Relaxed structures: R3c BiAlO3(11-20) on F-43m ZnTe(110)

2 cells of BiAlO3(11-20) on 3 of ZnTe(110), with [2-201] along [1-1-2]; the film is strained by −1.5% and −2.5% in the plane and +1.1% along its normal. The learned potential PET-MAD placed the film on the substrate, for up to three pairs of terminations. DFT then relaxed up to 6 Å on each side of the interface, with the rest of the substrate held and the rest of the film rigid, and the same atoms of each slab alone.

The interface (28 Al, 28 Bi, 84 O, 27 Te and 27 Zn atoms), relaxed in r2SCAN+rVV10:
194
Lattice="4.303 6.0853 0 -8.606 6.0853 0 0 0 51.2" pbc="T T F"
Te -2.155 4.4 6.81
Te 2.148 4.4 6.81
Te -2.155 10.485 6.81
Zn -4.308 5.62 7.538
Zn -0.005 5.62 7.538
Zn -4.308 11.705 7.538
Zn -2.153 3.059 9.071
Zn 2.15 3.059 9.071
Zn -2.153 9.144 9.071
Te -0.003 1.528 9.176
Te -4.306 7.613 9.176
Te -0.003 7.614 9.176
Te -2.151 4.547 11.279
Te 2.152 4.547 11.279
Zn -4.302 6.075 11.323
Zn 0.001 6.075 11.323
Te -2.151 10.633 11.279
Zn -4.302 12.16 11.323
Te 0 1.521 13.445
Zn -2.151 3.043 13.445
Zn 2.151 3.043 13.445
Te -4.303 7.607 13.445
Te 0 7.607 13.445
Zn -2.151 9.128 13.445
Zn 0 0 15.597
Te -6.454 4.564 15.597
Te -2.151 4.564 15.597
Te 2.151 4.564 15.597
Zn -4.303 6.085 15.597
Zn 0 6.085 15.597
Te 0 1.521 17.748
Zn -2.151 3.043 17.748
Zn 2.151 3.043 17.748
Te -4.303 7.607 17.748
Te 0 7.607 17.748
Zn -2.151 9.128 17.748
Te -6.447 4.561 19.853
Te -2.188 4.604 19.86
Te 2.185 4.572 19.929
Zn -8.579 6.076 19.875
Zn 0.004 6.07 19.906
Zn -4.33 6.142 19.951
Te 0.066 1.649 21.9
Zn -2.158 2.984 21.898
Zn -2.243 9.02 21.894
Te -0.05 7.605 22.055
Te -4.32 7.523 22.206
Zn -6.362 9.223 22.157
Te -6.69 4.75 23.801
Zn -4.238 5.558 24.085
Zn -0.087 5.987 24.099
Zn -0.075 0.487 24.206
Te -2.054 4.196 24.179
Te 2.22 4.748 24.291
O 0.006 1.716 25.713
O -4.448 5.432 26.042
O -0.059 6.453 26.032
O -4.18 9.23 26.154
Bi -2.276 10.285 26.675
O -0.451 8.976 26.783
Bi 2.341 7.228 26.853
Bi -0.135 4.433 26.997
O -4.502 11.787 27.055
Al 0.875 1.251 27.233
Al -3.542 4.332 27.201
Bi -4.471 7.373 27.248
Al -5.414 10.203 27.159
O -2.104 5.61 27.341
Al -1.084 7.318 27.251
O -6.519 8.7 27.256
O 1.796 5.202 28.057
O -2.516 3.115 28.198
O -2.476 8.123 28.22
O -6.701 6.367 28.414
O -0.332 1.792 28.451
O -4.378 4.874 28.71
O -0.202 6.818 28.706
O -4.623 9.759 28.767
O -0.331 4.331 29.383
Al -1.24 2.711 29.745
O -4.583 7.359 29.658
Al -5.518 5.75 29.827
Bi -2.107 5.786 29.797
Al 0.923 5.79 29.77
Al -3.361 8.809 29.816
Bi 0.083 8.862 29.819
Bi -4.194 11.822 29.758
Bi -6.384 8.778 29.909
O -2.408 10.373 30.048
O 1.92 7.324 30.085
O -2.411 3.708 30.939
O 1.849 4.768 31.031
O -6.704 6.712 31.039
O -2.417 7.861 31.098
O -0.236 2.209 31.27
O -0.277 6.27 31.251
O -4.593 9.353 31.273
O -4.573 5.203 31.355
O 4.026 5.831 32.265
O -0.277 8.874 32.265
Bi 0.094 4.241 32.513
Al -3.377 4.255 32.512
Al -7.68 7.297 32.512
Bi -4.209 7.284 32.513
Al -1.225 7.297 32.514
Bi 2.246 7.285 32.515
Al -5.528 10.34 32.514
Bi -2.057 10.328 32.515
O 1.873 2.789 32.756
O -2.429 5.832 32.756
O 1.888 5.212 33.714
O -2.415 8.254 33.714
O -2.45 3.293 33.812
O -6.753 6.335 33.812
O -0.299 1.768 33.92
O -4.602 4.811 33.92
O -0.262 6.733 34.017
O -4.565 9.776 34.017
O -0.277 4.31 34.971
O -4.58 7.352 34.971
Al -1.225 2.733 35.221
Al -5.528 5.776 35.221
Bi -2.057 5.763 35.222
Al 0.926 5.776 35.218
Bi -6.36 8.806 35.222
Al -3.377 8.819 35.218
Bi 0.094 8.805 35.219
Bi -4.209 11.848 35.219
O 1.873 7.353 35.462
O -2.429 10.396 35.462
O -2.415 3.69 36.42
O -6.718 6.733 36.42
O 1.853 4.814 36.518
O -2.45 7.857 36.518
O -0.299 6.332 36.627
O -4.602 9.375 36.627
O -0.262 2.169 36.723
O -4.565 5.212 36.723
O 4.026 5.831 37.678
O -0.277 8.874 37.678
Bi 0.094 4.241 37.925
Al -3.377 4.255 37.925
Al -7.68 7.297 37.925
Bi -4.209 7.284 37.925
Al -1.225 7.297 37.927
Bi 2.246 7.285 37.928
Al -5.528 10.34 37.927
Bi -2.057 10.328 37.928
O 1.873 2.789 38.169
O -2.429 5.832 38.169
O 1.888 5.212 39.127
O -2.415 8.254 39.127
O -2.443 3.239 39.187
O -6.746 6.281 39.187
O -0.29 1.731 39.368
O -4.593 4.774 39.368
O -0.263 6.731 39.463
O -4.566 9.773 39.463
O -0.232 4.262 40.369
O -4.535 7.304 40.369
Bi -2.059 5.793 40.613
Bi -6.362 8.835 40.613
Bi 0.093 8.817 40.603
Bi -4.21 11.86 40.603
Al -1.197 2.708 40.672
Al 0.931 5.746 40.654
Al -5.5 5.75 40.672
Al -3.372 8.789 40.654
O 1.846 7.354 40.943
O -2.457 10.396 40.943
O -2.379 3.697 41.726
O -6.682 6.74 41.726
O 1.982 4.78 41.761
O -2.321 7.823 41.761
O -0.295 6.218 42.179
O -4.598 9.261 42.179
O -0.268 2.067 42.289
O -4.571 5.109 42.289
Al 2.914 4.346 43.232
Al -1.389 7.389 43.232
Al -3.175 4.191 43.259
Al -7.478 7.234 43.259
O -0.013 8.653 43.255
O -4.316 11.696 43.255
Bi 2 7.434 43.409
Bi -2.303 10.477 43.409
O 1.827 2.805 43.631
Bi 0.046 4.219 43.572
O -2.476 5.848 43.631
Bi -4.257 7.262 43.572
O -2.062 3.29 44.395
O 1.831 5.259 44.405
O -6.365 6.333 44.395
O -2.472 8.302 44.405

The strained slab of R3c BiAlO3(11-20) alone (28 Al, 28 Bi and 84 O atoms), relaxed in r2SCAN+rVV10:
140
Lattice="4.303 6.0853 0 -8.606 6.0853 0 0 0 32" pbc="T T F"
O -0.33 2.238 6.831
O -4.634 5.28 6.83
O 0.089 6.343 6.816
O -4.213 9.385 6.816
O 3.984 5.856 7.587
Bi 2.198 7.277 7.626
O -0.318 8.9 7.586
Bi -2.105 10.319 7.627
Bi -0.142 4.406 7.801
Bi -4.445 7.447 7.801
Al 0.762 1.31 7.986
Al -3.541 4.353 7.986
O -2.145 5.595 7.954
Al -1.017 7.239 7.958
O -6.448 8.636 7.953
Al -5.321 10.281 7.958
O 1.899 5.107 8.936
O -2.404 8.149 8.936
O -2.441 3.156 9.033
O -6.745 6.198 9.033
O -0.141 1.742 9.474
O -4.444 4.785 9.475
O -0.207 6.747 9.479
O -4.51 9.789 9.479
O -0.306 4.318 10.257
O -4.608 7.36 10.257
Al 0.964 5.754 10.537
Al -3.338 8.797 10.537
Al -1.214 2.708 10.565
Al -5.516 5.751 10.564
Bi -2.055 5.78 10.608
Bi -6.358 8.823 10.608
Bi 0.097 8.832 10.587
Bi -4.206 11.875 10.587
O 1.937 7.305 10.857
O -2.366 10.348 10.857
O -2.419 3.703 11.74
O -6.721 6.745 11.74
O 1.86 4.775 11.842
O -2.443 7.817 11.842
O -0.294 6.284 12.017
O -4.597 9.326 12.017
O -0.266 2.203 12.123
O -4.569 5.246 12.123
O 4.03 5.83 13.042
O -0.273 8.873 13.042
Bi 0.098 4.24 13.29
Al -3.373 4.254 13.289
Al -7.676 7.297 13.289
Bi -4.205 7.283 13.29
Al -1.221 7.296 13.291
Bi 2.249 7.284 13.292
Al -5.524 10.339 13.291
Bi -2.054 10.327 13.292
O 1.877 2.789 13.533
O -2.426 5.831 13.533
O 1.891 5.211 14.491
O -2.412 8.254 14.491
O -2.446 3.292 14.589
O -6.749 6.335 14.589
O -0.296 1.767 14.697
O -4.599 4.81 14.697
O -0.259 6.732 14.794
O -4.562 9.775 14.794
O -0.273 4.309 15.748
O -4.576 7.352 15.748
Al -1.221 2.732 15.998
Al -5.524 5.775 15.998
Bi -2.054 5.763 15.999
Al 0.93 5.775 15.995
Bi -6.357 8.805 15.999
Al -3.373 8.818 15.995
Bi 0.098 8.804 15.996
Bi -4.205 11.847 15.996
O 1.877 7.353 16.239
O -2.426 10.395 16.239
O -2.412 3.69 17.197
O -6.715 6.732 17.197
O 1.857 4.813 17.295
O -2.446 7.856 17.295
O -0.296 6.332 17.404
O -4.599 9.374 17.404
O -0.259 2.168 17.5
O -4.562 5.211 17.5
O 4.03 5.83 18.455
O -0.273 8.873 18.455
Bi 0.098 4.24 18.703
Al -3.373 4.254 18.701
Al -7.676 7.297 18.701
Bi -4.205 7.283 18.703
Al -1.221 7.296 18.704
Bi 2.249 7.284 18.705
Al -5.524 10.339 18.704
Bi -2.054 10.327 18.705
O 1.877 2.789 18.946
O -2.426 5.831 18.946
O 1.891 5.211 19.904
O -2.412 8.254 19.904
O -2.44 3.238 19.964
O -6.743 6.281 19.964
O -0.286 1.731 20.145
O -4.589 4.773 20.145
O -0.259 6.73 20.24
O -4.562 9.773 20.24
O -0.228 4.261 21.146
O -4.531 7.304 21.146
Al -1.193 2.707 21.449
Al -5.496 5.75 21.449
Al 0.935 5.745 21.431
Bi -2.055 5.792 21.39
Bi -6.358 8.835 21.39
Al -3.368 8.788 21.431
Bi 0.096 8.816 21.38
Bi -4.207 11.859 21.38
O 1.85 7.353 21.72
O -2.453 10.396 21.72
O -2.375 3.697 22.503
O 1.986 4.779 22.538
O -6.678 6.739 22.503
O -2.317 7.822 22.538
O -0.291 6.217 22.956
O -4.594 9.26 22.956
O -0.265 2.066 23.066
O -4.568 5.109 23.066
Al -3.171 4.19 24.036
Al 2.917 4.345 24.009
Al -7.474 7.233 24.036
Al -1.385 7.388 24.009
O -0.01 8.653 24.032
O -4.313 11.695 24.032
Bi 2.003 7.433 24.186
Bi -2.3 10.476 24.186
Bi 0.05 4.218 24.349
Bi -4.253 7.261 24.349
O 1.831 2.804 24.408
O -2.472 5.847 24.408
O -2.058 3.289 25.172
O 1.834 5.259 25.182
O -6.361 6.332 25.172
O -2.469 8.301 25.182

The interface (28 Al, 28 Bi, 84 O, 27 Te and 27 Zn atoms), relaxed in r2SCAN+rVV10:
194
Lattice="4.303 6.0853 0 -8.606 6.0853 0 0 0 51.2" pbc="T T F"
Te -2.155 4.4 6.654
Te 2.148 4.4 6.654
Te -2.155 10.485 6.654
Zn -4.308 5.62 7.382
Zn -0.005 5.62 7.382
Zn -4.308 11.705 7.382
Zn -2.153 3.059 8.915
Zn 2.15 3.059 8.915
Zn -2.153 9.144 8.915
Te -0.003 1.528 9.02
Te -4.306 7.613 9.02
Te -0.003 7.614 9.02
Te -2.151 4.547 11.123
Te 2.152 4.547 11.123
Te -2.151 10.633 11.123
Zn -4.302 6.075 11.167
Zn 0.001 6.075 11.167
Zn -4.302 12.16 11.167
Te 0 1.521 13.289
Zn -2.151 3.043 13.289
Zn 2.151 3.043 13.289
Te -4.303 7.607 13.289
Te 0 7.607 13.289
Zn -2.151 9.128 13.289
Zn 0 0 15.441
Te -6.454 4.564 15.441
Te -2.151 4.564 15.441
Te 2.151 4.564 15.441
Zn -4.303 6.085 15.441
Zn 0 6.085 15.441
Te 0 1.521 17.592
Zn -2.151 3.043 17.592
Zn 2.151 3.043 17.592
Te -4.303 7.607 17.592
Te 0 7.607 17.592
Zn -2.151 9.128 17.592
Te 2.158 4.526 19.735
Te -6.473 4.616 19.706
Zn 0.033 6.053 19.684
Zn -0.035 0.031 19.78
Te -2.126 4.559 19.772
Zn -4.286 6.103 19.779
Te -0.001 7.776 21.683
Zn -2.227 9.17 21.81
Zn -2.028 3.004 21.922
Zn 2.083 2.994 21.881
Te 0.02 1.384 22.04
Te -4.323 7.599 21.956
Zn -0.03 5.892 23.33
Te 1.96 4.526 23.963
Zn -4.281 11.713 24.028
Te -2.075 4.541 24.104
Zn -4.226 6.056 24.093
Te -1.99 10.382 24.114
O -4.144 6.86 25.857
O -4.309 11.471 26.004
O -6.336 8.346 26.067
O 0.298 8.117 26.217
O -0.275 1.764 26.814
Bi -6.141 6.259 26.78
Bi -4.473 9.352 26.758
Bi -2.183 3.039 26.98
O -4.264 4.547 26.987
Bi 0.009 6.208 27.2
Al 1.117 2.915 27.324
Al -3.273 6.145 27.279
Al 3.38 6.189 27.302
O -1.894 7.411 27.284
Al -0.941 9.114 27.288
O 2.308 4.459 27.43
O 1.957 7.037 28.159
O -2.233 10.003 28.249
O -2.252 5.107 28.432
O 0.007 3.685 28.559
O -4.401 6.706 28.556
O -6.677 7.971 28.559
O -4.341 11.736 28.749
O -0.064 8.633 28.812
O -0.112 6.189 29.474
O -4.484 9.229 29.49
Al -3.169 10.626 29.736
Al -1.027 4.547 29.816
Bi -4.057 4.615 29.827
Al -5.359 7.592 29.843
Bi 2.411 4.516 29.893
Bi -1.946 7.641 29.918
Al 1.094 7.639 29.878
Bi 0.259 1.5 29.957
O -2.215 3.092 30.116
O -6.508 6.08 30.214
O -2.2 5.559 31.058
O 2.018 6.657 31.136
O -6.519 8.573 31.096
O -2.294 9.635 31.109
O -4.348 7.082 31.342
O -0.146 8.115 31.306
O -4.43 11.186 31.301
O -0.07 4.03 31.354
O -0.108 1.591 32.327
O -4.411 4.634 32.327
Bi -1.889 3.045 32.577
Al 1.094 3.058 32.574
Bi -6.192 6.088 32.577
Al -3.209 6.1 32.574
Bi 0.263 6.087 32.575
Al 3.247 6.1 32.576
Bi -4.04 9.129 32.575
Al -1.056 9.143 32.576
O 2.042 4.635 32.818
O -2.261 7.678 32.818
O 2.056 7.057 33.776
O -2.247 10.1 33.776
O -2.282 5.138 33.874
O -6.585 8.181 33.874
O -0.131 3.614 33.982
O -4.434 6.657 33.982
O -0.094 8.579 34.079
O -4.397 11.621 34.079
O -0.108 6.155 35.033
O -4.411 9.198 35.033
Bi 0.263 1.523 35.281
Bi -4.04 4.565 35.281
Al -1.056 4.579 35.282
Bi 2.414 4.566 35.284
Al -5.359 7.622 35.282
Bi -1.889 7.609 35.284
Al 1.094 7.622 35.28
Al -3.209 10.664 35.28
O -2.261 3.114 35.524
O -6.564 6.156 35.524
O -2.247 5.536 36.482
O -6.55 8.579 36.482
O 2.021 6.66 36.58
O -2.282 9.702 36.58
O -0.131 8.178 36.689
O -4.434 11.221 36.689
O -0.094 4.015 36.785
O -4.397 7.057 36.785
O -0.108 1.591 37.74
O -4.411 4.634 37.74
Bi -1.889 3.045 37.99
Al 1.094 3.058 37.986
Bi -6.192 6.088 37.99
Al -3.209 6.1 37.986
Bi 0.263 6.087 37.987
Al 3.247 6.1 37.989
Bi -4.04 9.129 37.987
Al -1.056 9.143 37.989
O 2.042 4.635 38.23
O -2.261 7.678 38.23
O 2.056 7.057 39.189
O -2.247 10.1 39.189
O -2.298 5.102 39.279
O -6.601 8.145 39.279
O -0.15 3.58 39.428
O -4.453 6.623 39.428
O -0.057 8.598 39.466
O -4.36 11.641 39.466
O -0.077 6.114 40.354
O -4.38 9.157 40.354
Bi 2.373 4.545 40.598
Bi -1.93 7.587 40.598
Bi 0.238 1.479 40.658
Bi -4.065 4.522 40.658
Al 1.103 7.582 40.749
Al -3.199 10.624 40.749
Al -1.04 4.552 40.761
Al -5.343 7.595 40.761
O -2.321 3.142 41.091
O -6.624 6.184 41.091
O -2.169 5.665 41.802
O -6.472 8.708 41.802
O -0.253 8.014 41.996
O -4.556 11.056 41.996
O 2.015 6.685 42.133
O -2.288 9.727 42.133
O -0.045 4.079 42.303
O -4.348 7.121 42.303
O 0.145 1.41 43.143
O -4.158 4.453 43.143
Al 1.217 3.112 43.275
Al 3.276 5.931 43.306
Al -3.086 6.155 43.275
Al -1.027 8.974 43.306
Bi 0.093 6.066 43.536
Bi -4.21 9.109 43.536
Bi -2.392 3.242 43.746
Bi -6.695 6.284 43.746
O 1.902 4.77 43.868
O -2.401 7.813 43.868
O -2.065 5.229 44.461
O -6.368 8.271 44.461
O 0.171 8.377 44.553
O -4.132 11.42 44.553

The strained slab of R3c BiAlO3(11-20) alone (28 Al, 28 Bi and 84 O atoms), relaxed in r2SCAN+rVV10:
140
Lattice="4.303 6.0853 0 -8.606 6.0853 0 0 0 32" pbc="T T F"
O -6.416 8.589 6.647
O -4.408 11.315 6.653
O -4.204 7.04 6.834
O 0.269 8.202 7.04
Bi -6.202 6.463 7.162
Bi -4.529 9.389 7.519
O -0.161 1.692 7.566
Bi -2.094 2.948 7.774
O -4.476 4.672 7.756
Al 3.457 6.122 8
Bi 0.014 6.248 7.982
Al 1.155 2.905 8.111
Al -3.352 6.117 8.118
O -1.874 7.334 8.136
Al -0.895 9.161 8.158
O 2.241 4.466 8.279
O 2.031 7.093 8.814
O -2.245 4.885 9.098
O -6.507 7.814 9.144
O -2.231 9.8 9.197
O 0.025 3.536 9.39
O -4.326 11.669 9.496
O -4.081 6.684 9.646
O 0.044 8.616 9.582
O -0.067 6.132 10.195
O -4.484 9.206 10.416
Al -1.017 4.502 10.6
Al -5.329 7.557 10.637
Bi -2.034 7.736 10.603
Al -3.169 10.619 10.559
Bi 0.269 1.453 10.75
Bi 2.424 4.523 10.693
Bi -4.052 4.633 10.713
Al 1.065 7.65 10.736
O -2.129 3.011 10.947
O -6.445 6.04 10.973
O -2.229 5.516 11.8
O -6.568 8.526 11.826
O 2.024 6.62 11.916
O -2.292 9.641 11.947
O -0.093 8.123 12.13
O -4.4 11.243 12.076
O -0.05 4.043 12.154
O -4.382 7.076 12.216
O -0.099 1.581 13.123
O -4.402 4.624 13.123
Bi -1.88 3.035 13.373
Al 1.103 3.048 13.37
Bi -6.183 6.078 13.373
Al -3.2 6.09 13.37
Bi 0.272 6.077 13.371
Al 3.256 6.09 13.372
Bi -4.031 9.119 13.371
Al -1.047 9.133 13.372
O 2.051 4.625 13.614
O -2.252 7.668 13.614
O 2.065 7.047 14.572
O -2.238 10.09 14.572
O -2.272 5.128 14.67
O -6.575 8.171 14.67
O -0.122 3.604 14.779
O -4.425 6.647 14.779
O -0.085 8.569 14.875
O -4.388 11.611 14.875
O -0.099 6.145 15.83
O -4.402 9.188 15.83
Bi 0.272 1.513 16.077
Bi -4.031 4.555 16.077
Al -1.047 4.569 16.079
Bi 2.423 4.556 16.08
Al -5.35 7.612 16.079
Bi -1.88 7.599 16.08
Al 1.103 7.612 16.076
Al -3.2 10.654 16.076
O -2.252 3.104 16.32
O -6.555 6.146 16.32
O -2.238 5.526 17.279
O -6.541 8.569 17.279
O 2.03 6.65 17.376
O -2.272 9.692 17.376
O -0.122 8.168 17.485
O -4.425 11.211 17.485
O -0.085 4.005 17.581
O -4.388 7.047 17.581
O -0.099 1.581 18.536
O -4.402 4.624 18.536
Bi -1.88 3.035 18.786
Al 1.103 3.048 18.783
Bi -6.183 6.078 18.786
Al -3.2 6.09 18.783
Bi 0.272 6.077 18.784
Al 3.256 6.09 18.785
Bi -4.031 9.119 18.784
Al -1.047 9.133 18.785
O 2.051 4.625 19.027
O -2.252 7.668 19.027
O 2.065 7.047 19.985
O -2.238 10.09 19.985
O -2.289 5.092 20.075
O -6.592 8.135 20.075
O -0.141 3.57 20.225
O -4.444 6.613 20.225
O -0.048 8.588 20.263
O -4.351 11.631 20.263
O -0.068 6.104 21.15
O -4.371 9.147 21.15
Bi 2.382 4.535 21.395
Bi -1.921 7.577 21.395
Bi 0.247 1.469 21.455
Bi -4.056 4.512 21.455
Al 1.112 7.572 21.545
Al -3.19 10.614 21.545
Al -1.031 4.542 21.557
Al -5.334 7.585 21.557
O -2.312 3.132 21.887
O -6.615 6.174 21.887
O -2.16 5.655 22.598
O -6.463 8.698 22.598
O -0.244 8.004 22.792
O -4.547 11.046 22.792
O 2.024 6.675 22.929
O -2.279 9.717 22.929
O -0.036 4.069 23.099
O -4.339 7.111 23.099
O 0.154 1.4 23.94
O -4.149 4.443 23.94
Al 1.226 3.102 24.072
Al 3.285 5.921 24.102
Al -3.077 6.145 24.072
Al -1.018 8.964 24.102
Bi 0.102 6.056 24.332
Bi -4.201 9.099 24.332
Bi -2.382 3.232 24.543
Bi -6.686 6.274 24.543
O 1.911 4.76 24.664
O -2.392 7.803 24.664
O -2.056 5.218 25.258
O -6.359 8.261 25.258
O 0.18 8.367 25.35
O -4.123 11.41 25.35

The interface (28 Al, 28 Bi, 84 O, 27 Te and 27 Zn atoms), relaxed in r2SCAN+rVV10:
194
Lattice="4.303 6.0853 0 -8.606 6.0853 0 0 0 51.2" pbc="T T F"
Te -2.155 4.4 6.552
Te 2.148 4.4 6.552
Te -2.155 10.485 6.552
Zn -4.308 5.62 7.281
Zn -0.005 5.62 7.281
Zn -4.308 11.705 7.281
Zn -2.153 3.059 8.813
Zn 2.15 3.059 8.813
Zn -2.153 9.144 8.813
Te -0.003 1.528 8.918
Te -4.306 7.613 8.918
Te -0.003 7.614 8.918
Te -2.151 4.547 11.021
Te 2.152 4.547 11.021
Te -2.151 10.633 11.021
Zn -4.302 6.075 11.065
Zn 0.001 6.075 11.065
Zn -4.302 12.16 11.065
Te 0 1.521 13.188
Zn -2.151 3.043 13.188
Zn 2.151 3.043 13.188
Te -4.303 7.607 13.188
Te 0 7.607 13.188
Zn -2.151 9.128 13.188
Zn 0 0 15.339
Te -6.454 4.564 15.339
Te -2.151 4.564 15.339
Te 2.151 4.564 15.339
Zn -4.303 6.085 15.339
Zn 0 6.085 15.339
Te 0 1.521 17.491
Zn -2.151 3.043 17.491
Zn 2.151 3.043 17.491
Te -4.303 7.607 17.491
Te 0 7.607 17.491
Zn -2.151 9.128 17.491
Te -6.461 4.592 19.572
Te 2.129 4.579 19.605
Zn -4.276 6.06 19.628
Zn 4.264 6.112 19.644
Te -2.142 4.554 19.686
Zn -0.007 6.127 19.698
Zn -6.434 9.035 21.638
Zn -2.058 8.971 21.562
Te -4.26 7.625 21.741
Te -0.122 1.645 21.755
Zn -2.305 3.256 22.002
Te 0.069 7.525 21.952
Zn -4.467 11.78 23.309
Te -6.384 4.742 23.39
Te 2.215 4.193 23.907
Zn 0.095 5.817 24.072
Zn -4.355 6.376 24.055
Te -2.314 4.722 24.202
O 0.709 6.112 25.864
O -5.062 6.272 25.923
O -3.17 8.832 25.999
Bi -1.334 10.03 26.053
O -0.58 2.975 26.238
O -7.219 5.171 26.878
O -2.984 2.269 26.981
Bi 1.056 4.134 27
Bi -1.04 1.024 27.135
Al -6.218 6.728 27.338
Bi -3.303 7.029 27.321
Al -1.944 3.705 27.403
Al 0.267 6.924 27.393
O -5.282 8.365 27.404
Al -4.027 9.803 27.362
O -0.844 5.186 27.596
O -7.638 7.31 28.336
O 1.509 6.189 28.488
O -3.17 4.368 28.566
O -0.795 7.624 28.623
O -3.035 8.99 28.6
O -4.98 10.75 28.578
O -1.135 2.671 28.727
O -5.266 6.083 28.694
O 1.346 3.664 29.541
O -2.929 6.691 29.754
Al 0.184 2.245 29.915
Bi -3.236 2.492 29.93
Al -4.164 5.289 29.904
Al 2.321 5.3 29.886
Al -1.986 8.36 29.933
Bi -5.285 8.536 29.916
Bi -7.489 5.475 29.954
Bi -1.066 5.482 29.975
O -5.168 3.725 30.207
O -0.746 0.597 30.256
O -2.83 4.475 31.149
O -7.082 7.541 31.058
O 1.147 5.808 31.245
O -0.988 7.387 31.305
O -3.176 8.87 31.279
O -5.3 10.389 31.26
O -0.629 2.982 31.441
O -4.96 6.023 31.46
O -2.95 2.152 32.387
O -7.253 5.194 32.387
Bi -0.986 0.957 32.638
Al -1.969 3.774 32.634
Bi -5.289 4 32.638
Bi 1.164 4 32.635
Al -6.271 6.817 32.634
Al 0.182 6.818 32.636
Bi -3.138 7.043 32.635
Al -4.12 9.86 32.636
O -0.797 5.193 32.878
O -5.1 8.236 32.878
O 1.482 6.014 33.836
O -2.821 9.057 33.836
O -3.184 4.328 33.934
O -7.487 7.37 33.934
O -1.036 2.804 34.043
O -5.339 5.847 34.043
O -0.67 7.537 34.139
O -4.973 10.58 34.139
O 1.353 3.673 35.093
O -2.95 6.716 35.093
Al 0.182 2.254 35.343
Bi -3.138 2.479 35.341
Al -4.12 5.296 35.343
Al 2.334 5.296 35.34
Bi -7.441 5.521 35.341
Bi -0.986 5.521 35.344
Al -1.969 8.338 35.34
Bi -5.289 8.564 35.344
O -0.797 0.629 35.584
O -5.1 3.672 35.584
O -2.821 4.493 36.542
O -7.124 7.536 36.542
O 1.118 5.849 36.64
O -3.184 8.892 36.64
O -1.036 7.368 36.749
O -5.339 10.411 36.749
O -0.67 2.973 36.845
O -4.973 6.016 36.845
O -2.95 2.152 37.8
O -7.253 5.194 37.8
Al -1.969 3.774 38.047
Bi 1.164 4 38.048
Al -6.271 6.817 38.047
Al 0.182 6.818 38.049
Bi -3.138 7.043 38.048
Al -4.12 9.86 38.049
Bi -0.986 0.957 38.05
Bi -5.289 4 38.05
O -0.797 5.193 38.291
O -5.1 8.236 38.291
O 1.482 6.014 39.249
O -2.821 9.057 39.249
O -1.034 2.782 39.436
O -3.187 4.292 39.383
O -5.337 5.824 39.436
O -7.49 7.335 39.383
O -0.64 7.585 39.554
O -4.943 10.628 39.554
O 1.383 3.65 40.405
O -2.92 6.692 40.405
Bi -3.202 2.449 40.693
Bi -7.505 5.492 40.693
Bi -1.02 5.459 40.742
Bi -5.323 8.502 40.742
Al 0.175 2.26 40.779
Al -4.127 5.302 40.779
Al 2.323 5.272 40.786
Al -1.98 8.315 40.786
O -0.827 0.647 41.097
O -5.13 3.689 41.097
O 1.039 5.759 41.984
O -3.264 8.802 41.984
O -0.596 3.203 42.119
O -2.865 4.572 42.057
O -4.899 6.246 42.119
O -7.168 7.615 42.057
O -1.074 7.365 42.212
O -5.377 10.407 42.212
O -2.941 2.149 43.208
O -7.244 5.192 43.208
Al -1.853 3.741 43.292
Al 0.218 6.707 43.277
Al -6.156 6.783 43.292
Al -4.085 9.75 43.277
Bi -1.151 0.933 43.736
Bi -5.454 3.976 43.736
Bi 0.94 3.978 43.733
Bi -3.363 7.021 43.733
O -0.868 5.252 43.773
O -5.171 8.295 43.773
O 1.409 6.076 44.574
O -2.894 9.118 44.574
O -0.96 2.859 44.666
O -5.263 5.901 44.666
